Monoclinic Zn3HgGe2Te8 from first principles

Zn3HgGe2Te8 was modelled from Hg2GeTe4 (I-4; itself a constructed crystal) by replacing 75% of the Hg by Zn in an ordered pattern.

We optimised the atoms and lattice with plane-wave PBEsol in GPAW, keeping the symmetry. We then ran the hybrid HSE06 (VASP) on the result. For comparison we relaxed it with the machine-learned potential PET-OMAD-S.

Computing times, on virtual CPUs of a shared Intel Xeon server
Method | k-points | One run
PBEsol (GPAW) | 4×4×3 | 4.4 min on 2 CPUs
r2SCAN (VASP) | 4×4×3 | not given
MS0 (VASP) | 4×4×3 | not given
Hartree-Fock (VASP) | 2×2×2 | not given
HSE06 (VASP) | 2×2×2 | not given
PET-OMAD-S | n/a | under 1 s on 1 CPU
One run is the wall time to compute the 14-atom cell from scratch, at fixed geometry with those k-points, plus any analysis of its bands, orbitals and charges, which differs between methods.

Spin-orbit coupling is left out of the properties listed below, though the crystal holds Hg and Te.

Band gap (eV): PBEsol gives 0.07, HSE06 gives 0.68
Formation energy (eV/atom): PBEsol gives −0.187, PET-OMAD-S gives −0.184
Volume per atom (Å³): PBEsol gives 29.62, PET-OMAD-S gives 29.70
Bulk modulus (GPa): PET-OMAD-S gives 34

Hartree-Fock typically makes a semiconductor's gap 5.9 eV too wide. Hartree-Fock in the program VASP disagrees on the band gap, giving 5.73 eV.

At 0 K, PET-OMAD-S finds no imaginary vibration at the zone centre.

The crystal is monoclinic (C2). Its primitive cell in POSCAR format:
Zn3HgGe2Te8
1.0
-5.8637 -2.9725 2.9705
5.8637 -2.9725 2.9705
0 5.9514 5.9473
Ge Te Zn Hg
2 8 3 1
Direct
0.4971 0.5029 0
0.0029 0.9971 0.5
0.3822 0.6736 0.2348
0.8841 0.1534 0.7457
0.3913 0.1209 0.0215
0.9084 0.6181 0.524
0.3264 0.6178 0.7652
0.8466 0.1159 0.2543
0.8791 0.6087 0.9785
0.3819 0.0916 0.476
0.0014 0.9986 0
0.0013 0.501 0.2477
0.499 0.9987 0.7523
0.4983 0.5017 0.5